Relaxed crystal structures

Sc6Al2N (Fm-3m), relaxed in r2SCAN:
{"group": "Fm-3m", "cell": {"a": 8.867}, "sites": [["Sc", "24e", 0.2454, 0, 0], ["Al", "8c", 0.25, 0.25, 0.25], ["N", "4a", 0, 0, 0]]}

Sc6CN2 (P-31m), relaxed in r2SCAN:
{"group": "P-31m", "cell": {"a": 5.641, "c": 5.44}, "sites": [["Sc", "6k", 0.3374, 0, 0.2255], ["N", "2c", "1/3", "2/3", 0], ["C", "1a", 0, 0, 0]]}

Sc6CN2 (P-31m), relaxed in PBEsol:
{"group": "P-31m", "cell": {"a": 5.578, "c": 5.441}, "sites": [["Sc", "6k", 0.3384, 0, 0.2229], ["N", "2c", "1/3", "2/3", 0], ["C", "1a", 0, 0, 0]]}

Sc6ON2 (P-3m1), relaxed in r2SCAN:
{"group": "P-3m1", "cell": {"a": 3.217, "c": 15.923}, "sites": [["Sc", "2d", "1/3", "2/3", 0.0771], ["Sc", "2c", 0, 0, 0.256], ["Sc", "2d", "1/3", "2/3", 0.5914], ["N", "2d", "1/3", "2/3", 0.3326], ["O", "1a", 0, 0, 0]]}

Sc6Zn2N (Fm-3m), relaxed in r2SCAN:
{"group": "Fm-3m", "cell": {"a": 8.797}, "sites": [["Sc", "24e", 0.2463, 0, 0], ["Zn", "8c", 0.25, 0.25, 0.25], ["N", "4a", 0, 0, 0]]}

Sc6In2B (Fm-3m), relaxed in r2SCAN:
{"group": "Fm-3m", "cell": {"a": 9.204}, "sites": [["Sc", "24e", 0.2482, 0, 0], ["In", "8c", 0.25, 0.25, 0.25], ["B", "4a", 0, 0, 0]]}

Sc6Zn2N (R-3), relaxed in r2SCAN:
{"group": "R-3", "cell": {"a": 6.222, "c": 15.221}, "sites": [["Sc", "18f", 0.2247, 0.898, 0.0822], ["Zn", "6c", 0, 0, 0.2493], ["N", "3a", 0, 0, 0]]}

Sc6Mg2O (Fm-3m), relaxed in PBEsol:
{"group": "Fm-3m", "cell": {"a": 9.004}, "sites": [["Sc", "24e", 0.245, 0, 0], ["Mg", "8c", 0.25, 0.25, 0.25], ["O", "4a", 0, 0, 0]]}

Sc6Cd2N (Fm-3m), relaxed in r2SCAN:
{"group": "Fm-3m", "cell": {"a": 8.98}, "sites": [["Sc", "24e", 0.2443, 0, 0], ["Cd", "8c", 0.25, 0.25, 0.25], ["N", "4a", 0, 0, 0]]}

Sc6Hf2N (Fm-3m), relaxed in PBEsol:
{"group": "Fm-3m", "cell": {"a": 9.036}, "sites": [["Sc", "24e", 0.2396, 0, 0], ["Hf", "8c", 0.25, 0.25, 0.25], ["N", "4a", 0, 0, 0]]}

Sc6Hg2N (Fm-3m), relaxed in PBEsol:
{"group": "Fm-3m", "cell": {"a": 8.816}, "sites": [["Sc", "24e", 0.2454, 0, 0], ["Hg", "8c", 0.25, 0.25, 0.25], ["N", "4a", 0, 0, 0]]}

Sc6Ga2C (Fm-3m), relaxed in r2SCAN:
{"group": "Fm-3m", "cell": {"a": 8.867}, "sites": [["Sc", "24e", 0.247, 0, 0], ["Ga", "8c", 0.25, 0.25, 0.25], ["C", "4a", 0, 0, 0]]}
